Relaxed structures from a DFT study of Ge on Al's site next to a vacancy of O in Al2O3 (R-3c)

They can include metastable forms and reference structures, such as a clean host or a free molecule. Learned potentials proposed many of the starting structures, and made any amorphous part.

A periodic cell (Al75GeO113, charge +1), relaxed in DD-r2SCAN (32.2% exact exchange):
189
Lattice="4.7188 10.8976 -4.2966 7.0782 -9.5354 -4.2966 -11.797 -1.3622 -4.2966" pbc="T T T"
O -0.723 -1.477 -11.818
O 1.636 0.109 -11.818
O -0.912 1.357 -11.816
Al -0.003 0.003 -10.983
Al 0.004 -2.719 -10.5
Al -2.361 1.362 -10.506
Al 2.353 1.365 -10.504
O -1.606 -5.293 -9.651
O -3.795 -4.089 -9.676
O 0.92 -4.081 -9.664
O -1.636 -2.822 -9.668
O 3.088 -2.839 -9.665
O -4.002 -1.253 -9.666
O 0.724 -1.25 -9.669
O 5.443 -1.255 -9.668
O -1.447 0.003 -9.666
O 3.273 0.002 -9.667
O -4.003 1.249 -9.664
O 0.723 1.252 -9.664
O 5.437 1.251 -9.665
O -1.639 2.834 -9.664
O 3.08 2.835 -9.666
O -3.809 4.085 -9.662
O 0.914 4.087 -9.666
O -1.637 5.337 -9.664
Al -4.721 -5.438 -8.821
Al 0.025 -5.434 -8.81
Al -2.363 -1.354 -8.832
Al 2.361 -1.365 -8.84
Al 7.077 -1.359 -8.834
Al -4.72 2.723 -8.832
Al -0.003 2.723 -8.841
Al 4.718 2.725 -8.831
Al -2.361 6.808 -8.83
Al -4.741 -8.173 -8.401
Al 2.373 -4.087 -8.351
Al -4.721 0.004 -8.355
Al -0.005 -0.003 -8.361
Al 4.719 -0.004 -8.356
Al 9.437 0.004 -8.357
Al -2.362 4.085 -8.356
Al 2.358 4.09 -8.362
Al -4.718 8.17 -8.351
Al -2.354 -4.07 -8.341
O -0.916 -9.529 -7.525
O -3.09 -8.286 -7.53
O -5.435 -6.695 -7.52
O -0.728 -6.699 -7.525
O -3.267 -5.441 -7.52
O 1.451 -5.449 -7.517
O -5.442 -4.193 -7.52
O -0.718 -4.193 -7.51
O 4.02 -4.214 -7.526
O -3.087 -2.608 -7.518
O 1.641 -2.618 -7.519
O 6.362 -2.62 -7.52
O -5.643 -1.357 -7.517
O -0.915 -1.36 -7.517
O 3.808 -1.371 -7.522
O 8.523 -1.365 -7.526
O -3.087 -0.108 -7.518
O 1.633 -0.116 -7.522
O 6.354 -0.113 -7.518
O -5.459 1.472 -7.519
O -0.72 1.471 -7.514
O 3.99 1.475 -7.509
O 8.712 1.469 -7.518
O -3.279 2.723 -7.517
O 1.445 2.725 -7.514
O 6.156 2.725 -7.513
O -5.454 3.971 -7.512
O -0.719 3.974 -7.512
O 3.985 3.973 -7.501
O 8.707 3.972 -7.505
O -7.807 5.549 -7.519
O -3.081 5.556 -7.514
O 1.636 5.557 -7.512
O -5.635 6.807 -7.518
O -0.914 6.812 -7.516
O -3.083 8.062 -7.517
Al -7.073 -6.815 -6.685
Al -2.367 -6.815 -6.688
Al 2.367 -6.808 -6.675
Al -4.723 -2.723 -6.681
Al 0.001 -2.723 -6.682
Al 4.725 -2.741 -6.683
Al 9.439 -2.698 -6.678
Al -7.093 1.348 -6.684
Al -2.364 1.361 -6.687
Al 2.349 1.353 -6.722
Al 7.078 1.362 -6.684
Al -4.719 5.448 -6.68
Al -0.003 5.454 -6.693
Al 4.726 5.457 -6.693
Al -2.363 9.536 -6.683
Al 2.355 -9.534 -6.205
Al -4.721 -5.45 -6.206
Al 4.755 -5.49 -6.184
Al -0.001 -5.448 -6.198
Al -7.085 -1.371 -6.202
Al -2.365 -1.363 -6.209
Al 2.366 -1.384 -6.222
Al 7.078 -1.362 -6.209
Al -4.73 2.72 -6.208
Al -0.004 2.719 -6.221
Al 4.717 2.722 -6.204
Al -2.358 6.809 -6.206
Al 2.358 6.834 -6.226
Al 7.083 6.809 -6.206
Al -9.389 2.817 -6.117
O 3.077 -8.066 -5.367
O 0.91 -6.81 -5.367
O -1.638 -5.56 -5.368
O 3.088 -5.565 -5.371
O 7.843 -5.543 -5.358
O -8.714 -3.977 -5.37
O -3.998 -3.976 -5.37
O 0.726 -3.977 -5.368
O 5.452 -3.984 -5.374
O -6.167 -2.726 -5.37
O -1.445 -2.72 -5.371
O 3.279 -2.734 -5.375
O -8.717 -1.474 -5.371
O -4.003 -1.47 -5.372
O 0.73 -1.476 -5.374
O 5.448 -1.484 -5.373
O -6.373 0.114 -5.374
O -1.642 0.111 -5.368
O 3.098 0.095 -5.393
O -8.56 1.365 -5.403
O -3.813 1.362 -5.372
O 0.915 1.355 -5.354
O 5.622 1.361 -5.367
O -6.378 2.616 -5.379
O -1.631 2.612 -5.364
O -4.002 4.19 -5.372
O 5.423 4.195 -5.354
O -1.434 5.437 -5.367
O 3.288 5.484 -5.384
O 0.731 6.69 -5.366
O 5.446 6.701 -5.369
O 3.083 8.287 -5.375
O 0.911 9.533 -5.374
O 5.626 -6.816 -5.333
O 3.044 2.615 -5.322
O 0.74 4.17 -5.341
Al 2.398 4.168 -4.604
Al 4.719 -8.169 -4.533
Al -2.36 -4.084 -4.544
Al 2.365 -4.095 -4.537
Al -9.436 -0.004 -4.523
Al -4.728 -0.002 -4.535
Al -0.014 -0.028 -4.545
Al 4.744 -0.021 -4.538
Al -2.373 4.079 -4.54
Al 4.718 8.174 -4.534
Al 2.362 -6.815 -4.055
Al -4.723 -2.722 -4.06
Al 0.005 -2.731 -4.06
Al 4.718 -2.734 -4.06
Al 2.394 1.254 -4.14
Al -7.074 1.367 -4.052
Al -2.38 1.364 -4.064
Al -0.002 5.461 -4.068
Al 4.73 5.458 -4.06
O 1.637 -5.342 -3.22
O -0.915 -4.084 -3.228
O 3.806 -4.091 -3.221
O -3.085 -2.832 -3.224
O 1.638 -2.836 -3.222
O 3.993 -1.252 -3.228
O -5.447 -1.248 -3.225
O -0.722 -1.248 -3.225
O -3.276 0.001 -3.224
O 1.445 0.003 -3.228
O -0.731 1.245 -3.219
O -5.442 1.257 -3.224
O 3.964 1.251 -3.227
O -3.073 2.831 -3.221
O -0.879 4.067 -3.214
O 3.726 4.051 -3.227
O 1.641 5.29 -3.216
Ge 0.312 2.704 -2.655
Al -2.367 -1.358 -2.387
Al 2.361 -1.371 -2.379
Al -0.013 -0.017 -1.896
O 0.913 -1.365 -1.076
O -1.642 -0.113 -1.075
O 0.731 1.46 -1.089

A periodic cell (Al75GeO113, net moment 1 μB), relaxed in DD-r2SCAN (32.2% exact exchange):
189
Lattice="4.7188 10.8976 -4.2966 7.0782 -9.5354 -4.2966 -11.797 -1.3622 -4.2966" pbc="T T T"
O -0.722 -1.476 -11.818
O 1.65 0.09 -11.795
O -0.914 1.363 -11.808
Al -0.001 0.009 -10.988
Al 0.001 -2.718 -10.5
Al -2.357 1.366 -10.506
Al 2.353 1.366 -10.503
O -3.795 -4.073 -9.663
O 0.916 -4.08 -9.664
O -1.635 -2.819 -9.665
O 3.081 -2.833 -9.672
O -3.999 -1.252 -9.669
O 0.722 -1.252 -9.666
O 5.444 -1.252 -9.67
O -1.447 0.002 -9.666
O 3.277 0.002 -9.667
O -4 1.248 -9.662
O 0.723 1.248 -9.66
O 5.443 1.251 -9.671
O -1.641 2.836 -9.658
O 3.084 2.834 -9.665
O -3.81 4.088 -9.66
O 0.916 4.088 -9.656
O -1.639 5.341 -9.657
O -1.604 -5.289 -9.648
O -3.889 -6.83 -9.497
Al -4.718 -5.422 -8.793
Al 0.02 -5.436 -8.812
Al -2.363 -1.352 -8.833
Al 2.36 -1.361 -8.839
Al 7.077 -1.358 -8.832
Al -4.72 2.723 -8.832
Al -0.002 2.723 -8.843
Al 4.721 2.723 -8.838
Al -2.36 6.811 -8.832
Al -4.725 -8.157 -8.443
Al 2.36 -4.081 -8.351
Al -4.723 0.003 -8.357
Al -0.002 -0.003 -8.363
Al 4.721 -0.005 -8.359
Al 9.439 0.002 -8.358
Al -2.364 4.087 -8.357
Al 2.361 4.087 -8.36
Al -4.72 8.165 -8.353
Al -2.353 -4.067 -8.333
O -0.909 -9.533 -7.525
O -3.082 -8.299 -7.505
O -5.436 -6.686 -7.493
O -0.732 -6.698 -7.525
O -3.258 -5.399 -7.462
O 1.445 -5.45 -7.519
O -5.447 -4.183 -7.513
O -0.714 -4.19 -7.507
O 3.98 -4.192 -7.524
O -3.085 -2.602 -7.513
O 1.635 -2.612 -7.52
O 6.358 -2.607 -7.523
O -5.634 -1.36 -7.519
O -0.915 -1.361 -7.517
O 3.808 -1.367 -7.522
O 8.525 -1.369 -7.524
O -3.089 -0.107 -7.523
O 1.638 -0.115 -7.526
O 6.357 -0.11 -7.521
O -5.458 1.472 -7.519
O -0.726 1.471 -7.523
O 3.998 1.469 -7.527
O 8.713 1.466 -7.518
O -3.282 2.724 -7.517
O 1.444 2.723 -7.522
O 6.162 2.722 -7.518
O -5.456 3.971 -7.513
O -0.722 3.974 -7.516
O 3.996 3.975 -7.515
O 8.693 3.969 -7.486
O -7.811 5.549 -7.517
O -3.087 5.558 -7.519
O 1.634 5.554 -7.509
O -5.637 6.802 -7.519
O -0.914 6.816 -7.521
O -3.081 8.062 -7.519
Al -7.07 -6.816 -6.687
Al -2.374 -6.813 -6.688
Al 2.37 -6.806 -6.676
Al -4.722 -2.721 -6.677
Al 0.002 -2.721 -6.679
Al 4.719 -2.743 -6.685
Al 9.434 -2.71 -6.672
Al -7.099 1.351 -6.685
Al -2.364 1.36 -6.69
Al 2.359 1.358 -6.715
Al 7.083 1.361 -6.684
Al -4.721 5.447 -6.68
Al 4.724 5.448 -6.686
Al -0.01 5.452 -6.692
Al -2.361 9.538 -6.684
Al 2.361 -9.533 -6.206
Al -0.003 -5.45 -6.198
Al 4.771 -5.49 -6.193
Al -4.72 -5.45 -6.195
Al -7.083 -1.369 -6.207
Al -2.365 -1.365 -6.211
Al 2.366 -1.374 -6.219
Al 7.076 -1.361 -6.207
Al -4.732 2.72 -6.209
Al -0.006 2.715 -6.229
Al 4.73 2.718 -6.22
Al -2.364 6.816 -6.214
Al 2.359 6.817 -6.215
Al 7.081 6.806 -6.208
Al -9.427 2.808 -6.087
O 3.077 -8.069 -5.364
O 0.912 -6.812 -5.371
O -1.632 -5.561 -5.358
O 3.086 -5.563 -5.374
O -8.714 -3.981 -5.37
O -4.002 -3.97 -5.357
O 0.725 -3.98 -5.365
O 5.452 -3.974 -5.372
O -6.167 -2.722 -5.37
O -1.447 -2.725 -5.369
O 3.275 -2.727 -5.37
O -8.711 -1.482 -5.369
O -4.001 -1.469 -5.37
O 0.728 -1.483 -5.377
O 5.444 -1.476 -5.374
O -6.37 0.114 -5.373
O -1.647 0.103 -5.382
O 3.093 0.101 -5.386
O 0.907 1.342 -5.389
O -8.557 1.358 -5.4
O -3.816 1.359 -5.375
O 5.631 1.358 -5.374
O -6.375 2.615 -5.374
O -1.638 2.61 -5.373
O 3.083 2.609 -5.391
O -4.006 4.194 -5.375
O 5.43 4.191 -5.361
O -1.445 5.456 -5.397
O 3.276 5.458 -5.372
O 0.729 6.69 -5.362
O 5.44 6.694 -5.369
O 3.082 8.279 -5.37
O 0.912 9.531 -5.374
O 5.585 -6.796 -5.286
O 0.731 4.167 -5.346
Al -0.01 -0.034 -4.551
Al 2.395 4.102 -4.578
Al 4.724 -8.165 -4.524
Al -2.362 -4.087 -4.537
Al 2.368 -4.096 -4.539
Al -9.439 -0.015 -4.515
Al -4.73 -0.002 -4.534
Al 4.735 -0.013 -4.538
Al -2.374 4.1 -4.541
Al 4.717 8.167 -4.533
Al 2.365 -6.814 -4.058
Al -4.72 -2.722 -4.059
Al 0.005 -2.739 -4.056
Al 4.717 -2.732 -4.062
Al 2.39 1.311 -4.118
Al -7.077 1.366 -4.054
Al -2.385 1.362 -4.074
Al 4.717 5.447 -4.056
Al -0.01 5.466 -4.07
O -0.737 1.195 -3.264
O -0.97 4.145 -3.282
O 1.636 -5.343 -3.22
O -0.916 -4.092 -3.22
O 3.806 -4.091 -3.221
O -3.084 -2.836 -3.219
O 1.639 -2.841 -3.221
O -0.721 -1.268 -3.223
O 3.995 -1.256 -3.227
O -5.444 -1.25 -3.225
O -3.277 -0.003 -3.226
O 1.446 -0.009 -3.234
O 3.995 1.242 -3.233
O -5.442 1.257 -3.225
O -3.08 2.826 -3.225
O 3.747 4.061 -3.218
O 1.625 5.274 -3.199
Ge 0.309 2.677 -2.763
Al -2.36 -1.361 -2.387
Al 2.361 -1.369 -2.383
Al -0.001 -0.014 -1.886
O 0.916 -1.38 -1.075
O -1.642 -0.116 -1.078
O 0.746 1.397 -1.026

A periodic cell (Al75GeO113, charge -1), relaxed in DD-r2SCAN (32.2% exact exchange):
189
Lattice="4.7188 10.8976 -4.2966 7.0782 -9.5354 -4.2966 -11.797 -1.3622 -4.2966" pbc="T T T"
O -0.731 -1.476 -11.807
O 1.636 0.111 -11.82
O -0.91 1.363 -11.823
Al 0 0 -10.98
Al 0.004 -2.723 -10.501
Al -2.357 1.363 -10.503
Al 2.357 1.363 -10.509
O -1.642 -5.339 -9.674
O -3.807 -4.079 -9.662
O 0.909 -4.091 -9.667
O -1.633 -2.835 -9.669
O 3.074 -2.836 -9.678
O 0.724 -1.252 -9.673
O -3.982 -1.25 -9.678
O 5.44 -1.249 -9.675
O -1.443 0 -9.673
O 3.272 0.003 -9.678
O -3.985 1.256 -9.668
O 0.721 1.252 -9.679
O 5.438 1.256 -9.67
O -1.634 2.838 -9.671
O 3.081 2.836 -9.678
O -3.804 4.087 -9.667
O 0.913 4.083 -9.669
O -1.639 5.341 -9.664
Al -0.004 -5.453 -8.834
Al -4.732 -5.43 -8.815
Al -2.356 -1.36 -8.83
Al 2.359 -1.356 -8.832
Al 7.068 -1.358 -8.827
Al -4.71 2.719 -8.83
Al 0.004 2.718 -8.83
Al 4.714 2.727 -8.83
Al -2.363 6.815 -8.831
Al -4.718 -8.166 -8.363
Al -2.356 -4.091 -8.357
Al 2.354 -4.084 -8.357
Al 0.008 0.004 -8.352
Al 9.433 0.005 -8.352
Al -2.355 4.09 -8.357
Al -4.73 8.171 -8.361
Al -4.729 -0.02 -8.346
Al 4.705 0.009 -8.346
Al 2.358 4.071 -8.349
O 3.81 -1.391 -7.566
O 4.014 4.002 -7.554
O -0.916 -9.535 -7.525
O -3.081 -8.284 -7.527
O -5.446 -6.703 -7.508
O -0.724 -6.709 -7.532
O 1.445 -5.452 -7.523
O -3.272 -5.445 -7.512
O -5.444 -4.209 -7.513
O -0.72 -4.205 -7.525
O 3.983 -4.193 -7.519
O -3.059 -2.625 -7.516
O 1.63 -2.62 -7.526
O 6.353 -2.609 -7.52
O -5.541 -1.427 -7.524
O -0.911 -1.362 -7.524
O 8.519 -1.352 -7.517
O -7.478 -0.123 -7.476
O -3.078 -0.113 -7.52
O 1.634 -0.112 -7.531
O 6.351 -0.106 -7.522
O -5.396 1.494 -7.512
O -0.742 1.476 -7.541
O 3.998 1.491 -7.532
O 8.714 1.478 -7.52
O -3.26 2.737 -7.516
O 1.434 2.717 -7.526
O 6.172 2.731 -7.523
O -5.443 3.98 -7.518
O -0.725 3.984 -7.521
O 8.718 3.981 -7.521
O -7.799 5.554 -7.517
O -3.086 5.561 -7.522
O 1.636 5.552 -7.519
O -5.634 6.806 -7.51
O -0.92 6.811 -7.521
O -3.088 8.066 -7.525
Al -7.08 -6.809 -6.683
Al -2.36 -6.813 -6.684
Al 2.361 -6.806 -6.68
Al -4.69 -2.748 -6.682
Al -0.001 -2.728 -6.683
Al 4.714 -2.718 -6.685
Al 9.437 -2.705 -6.681
Al -7.033 1.374 -6.675
Al -2.358 1.36 -6.685
Al 7.077 1.367 -6.677
Al -4.72 5.45 -6.682
Al -0.006 5.454 -6.685
Al 4.721 5.455 -6.693
Al -2.36 9.536 -6.681
Al 2.367 1.354 -6.584
Al 2.352 -9.527 -6.2
Al -4.722 -5.459 -6.203
Al 0 -5.453 -6.209
Al 4.716 -5.442 -6.205
Al -7.022 -1.352 -6.217
Al -2.356 -1.365 -6.207
Al 2.36 -1.362 -6.221
Al 7.069 -1.354 -6.199
Al -9.48 2.744 -6.222
Al -4.702 2.728 -6.209
Al -0.007 2.726 -6.218
Al 4.72 2.733 -6.218
Al -2.366 6.816 -6.208
Al 2.352 6.823 -6.215
Al 7.077 6.806 -6.21
O 3.148 0.056 -5.494
O 3.075 2.735 -5.472
O 3.086 -8.059 -5.367
O 0.916 -6.812 -5.378
O 5.635 -6.803 -5.372
O -1.639 -5.563 -5.38
O 3.081 -5.558 -5.37
O -8.717 -3.981 -5.371
O -3.996 -3.987 -5.369
O 0.72 -3.987 -5.373
O 5.436 -3.971 -5.368
O -6.156 -2.73 -5.363
O -1.452 -2.739 -5.382
O 3.267 -2.733 -5.378
O -8.713 -1.469 -5.395
O -3.98 -1.481 -5.352
O 0.709 -1.493 -5.384
O 5.44 -1.472 -5.371
O -1.645 0.109 -5.374
O -8.536 1.354 -5.412
O -3.798 1.367 -5.365
O 0.841 1.351 -5.412
O 5.652 1.371 -5.385
O -6.352 2.617 -5.377
O -1.643 2.624 -5.372
O -3.998 4.2 -5.371
O 0.711 4.209 -5.37
O 5.447 4.204 -5.37
O -1.454 5.456 -5.373
O 3.282 5.484 -5.38
O 0.715 6.707 -5.375
O 5.444 6.7 -5.369
O 3.069 8.281 -5.36
O 0.905 9.539 -5.368
O 7.788 -5.53 -5.328
O -6.322 0.115 -5.311
Al 2.366 4.141 -4.583
Al 4.723 -8.166 -4.534
Al -2.359 -4.096 -4.538
Al 2.356 -4.085 -4.535
Al -9.434 -0.005 -4.547
Al -4.698 -0.001 -4.518
Al -0.005 -0.018 -4.541
Al 4.67 0.033 -4.546
Al -2.365 4.094 -4.532
Al 4.709 8.163 -4.525
Al 2.361 -6.812 -4.06
Al -4.725 -2.724 -4.059
Al -0.01 -2.72 -4.057
Al 4.714 -2.706 -4.064
Al -7.065 1.351 -4.057
Al -2.351 1.368 -4.058
Al 4.724 5.446 -4.065
Al -0.007 5.456 -4.06
Ge 2.208 1.568 -3.703
O 1.642 -5.345 -3.222
O -0.92 -4.087 -3.228
O 3.807 -4.083 -3.223
O 1.63 -2.863 -3.218
O -3.101 -2.849 -3.217
O -5.437 -1.255 -3.21
O -0.811 -1.291 -3.235
O 3.99 -1.248 -3.227
O 1.28 -0.201 -3.185
O -3.28 0.009 -3.215
O -5.437 1.261 -3.207
O -0.729 1.256 -3.218
O -3.084 2.838 -3.221
O -0.942 4.117 -3.22
O 3.778 4.066 -3.239
O 1.636 5.379 -3.24
Al -2.392 -1.371 -2.385
Al 2.359 -1.382 -2.387
Al 0.02 2.77 -2.406
Al -0.029 -0.035 -1.905
O -1.65 -0.113 -1.066
O 0.73 1.468 -1.091
O 0.899 -1.383 -1.032

A periodic cell (Al75GeO113, charge +1), relaxed in r2SCAN:
189
Lattice="4.7594 10.9914 -4.332 7.1392 -9.6175 -4.332 -11.8986 -1.3739 -4.332" pbc="T T T"
O -0.729 -1.49 -11.915
O 1.651 0.109 -11.913
O -0.92 1.369 -11.913
Al -0.003 0.003 -11.076
Al 0.005 -2.742 -10.584
Al -2.381 1.374 -10.591
Al 2.373 1.377 -10.588
O -3.827 -4.123 -9.755
O -1.62 -5.337 -9.729
O 0.928 -4.116 -9.743
O 3.114 -2.863 -9.745
O -1.65 -2.846 -9.747
O -4.037 -1.263 -9.746
O 0.731 -1.261 -9.748
O 5.49 -1.265 -9.748
O -1.459 0.003 -9.745
O 3.301 0.003 -9.747
O -4.037 1.26 -9.744
O 0.729 1.263 -9.743
O 5.484 1.262 -9.744
O -1.653 2.859 -9.742
O 3.107 2.859 -9.744
O -3.842 4.121 -9.741
O 0.922 4.122 -9.744
O -1.651 5.383 -9.743
Al -4.762 -5.482 -8.893
Al 0.025 -5.48 -8.884
Al -2.384 -1.365 -8.908
Al 2.382 -1.377 -8.915
Al 7.138 -1.37 -8.909
Al -4.76 2.746 -8.907
Al -0.003 2.747 -8.916
Al 4.76 2.749 -8.907
Al -2.381 6.867 -8.905
Al -4.78 -8.243 -8.471
Al -2.374 -4.104 -8.407
Al 2.392 -4.121 -8.418
Al -4.762 0.005 -8.422
Al -0.005 -0.004 -8.429
Al 4.76 -0.004 -8.423
Al 9.519 0.004 -8.424
Al -2.383 4.12 -8.423
Al 2.378 4.125 -8.429
Al -4.759 8.24 -8.417
O -0.923 -9.611 -7.588
O -3.116 -8.358 -7.589
O -5.481 -6.752 -7.58
O -0.734 -6.757 -7.587
O -3.295 -5.485 -7.578
O 1.463 -5.496 -7.579
O -5.489 -4.228 -7.582
O -0.724 -4.229 -7.571
O 4.052 -4.249 -7.588
O -3.114 -2.63 -7.579
O 1.655 -2.64 -7.581
O 6.417 -2.641 -7.583
O -5.692 -1.368 -7.58
O -0.923 -1.372 -7.579
O 3.841 -1.382 -7.584
O 8.597 -1.377 -7.588
O -3.114 -0.109 -7.581
O 1.647 -0.117 -7.584
O 6.409 -0.114 -7.58
O -5.507 1.485 -7.581
O -0.726 1.484 -7.575
O 4.025 1.488 -7.571
O 8.787 1.482 -7.58
O -3.308 2.746 -7.579
O 1.458 2.748 -7.576
O 6.209 2.748 -7.575
O -5.501 4.005 -7.574
O -0.725 4.009 -7.573
O 4.019 4.007 -7.562
O 8.782 4.006 -7.566
O -7.874 5.597 -7.58
O -3.108 5.604 -7.576
O 1.65 5.604 -7.573
O -5.684 6.865 -7.58
O -0.922 6.872 -7.579
O -3.109 8.131 -7.579
Al 2.37 1.365 -6.783
Al -0.004 5.502 -6.752
Al 4.767 5.504 -6.75
Al -7.134 -6.874 -6.742
Al -2.387 -6.873 -6.745
Al 2.388 -6.866 -6.732
Al 4.765 -2.765 -6.741
Al -4.764 -2.747 -6.737
Al 0.001 -2.746 -6.739
Al 9.521 -2.72 -6.734
Al -7.156 1.36 -6.741
Al -2.385 1.373 -6.745
Al 7.139 1.373 -6.741
Al -4.76 5.495 -6.736
Al -2.383 9.618 -6.741
Al 2.376 -9.616 -6.254
Al -4.761 -5.497 -6.254
Al -7.146 -1.384 -6.251
Al -2.386 -1.375 -6.259
Al 2.386 -1.397 -6.273
Al 7.14 -1.374 -6.259
Al -4.772 2.743 -6.257
Al -0.004 2.742 -6.269
Al 4.759 2.745 -6.253
Al -2.379 6.869 -6.256
Al 2.378 6.893 -6.276
Al 7.145 6.867 -6.255
Al -0.001 -5.495 -6.246
Al 4.797 -5.538 -6.234
Al -9.473 2.844 -6.161
O -8.636 1.376 -5.45
O 3.104 -8.136 -5.411
O 0.918 -6.869 -5.411
O 5.675 -6.873 -5.375
O -1.651 -5.608 -5.411
O 3.115 -5.614 -5.415
O 7.916 -5.584 -5.389
O -8.789 -4.012 -5.414
O -4.033 -4.01 -5.414
O 0.732 -4.011 -5.412
O 5.499 -4.018 -5.418
O 3.308 -2.757 -5.419
O -6.22 -2.75 -5.415
O -1.457 -2.744 -5.415
O -8.792 -1.488 -5.414
O -4.038 -1.483 -5.417
O 0.737 -1.489 -5.418
O 5.495 -1.497 -5.418
O -6.429 0.116 -5.419
O -1.658 0.111 -5.415
O 3.127 0.094 -5.439
O -3.846 1.374 -5.416
O 0.923 1.366 -5.397
O 5.671 1.372 -5.412
O -6.434 2.639 -5.423
O -1.645 2.634 -5.408
O 3.071 2.637 -5.366
O -4.037 4.227 -5.416
O 0.747 4.204 -5.382
O 5.469 4.231 -5.398
O -1.446 5.485 -5.414
O 3.317 5.532 -5.429
O 0.737 6.747 -5.41
O 5.493 6.758 -5.413
O 3.11 8.358 -5.419
O 0.919 9.615 -5.419
Al 4.761 -8.24 -4.572
Al -2.38 -4.119 -4.584
Al 2.386 -4.131 -4.577
Al -9.516 -0.005 -4.561
Al -4.769 -0.002 -4.574
Al -0.017 -0.029 -4.585
Al 4.787 -0.023 -4.578
Al -2.394 4.115 -4.579
Al 2.422 4.205 -4.646
Al 4.759 8.244 -4.574
Al 2.418 1.256 -4.178
Al 2.383 -6.874 -4.087
Al 0.006 -2.756 -4.091
Al 4.758 -2.758 -4.091
Al -4.764 -2.745 -4.092
Al -7.134 1.38 -4.083
Al -2.403 1.375 -4.097
Al -0.002 5.51 -4.1
Al 4.771 5.506 -4.092
O -0.923 -4.12 -3.255
O -3.111 -2.857 -3.251
O -5.494 -1.259 -3.252
O -0.728 -1.261 -3.252
O 4.028 -1.263 -3.255
O -3.305 0 -3.251
O 1.458 0.002 -3.255
O -5.488 1.268 -3.251
O 3.998 1.261 -3.255
O 3.756 4.086 -3.253
O 1.652 -5.388 -3.247
O 3.839 -4.126 -3.248
O 1.653 -2.86 -3.249
O -0.743 1.244 -3.248
O -3.1 2.856 -3.248
O -0.897 4.113 -3.244
O 1.654 5.334 -3.242
Ge 0.317 2.726 -2.69
Al -2.387 -1.369 -2.409
Al 2.381 -1.384 -2.399
Al -0.013 -0.016 -1.908
O 0.922 -1.377 -1.085
O -1.657 -0.115 -1.084
O 0.739 1.464 -1.088
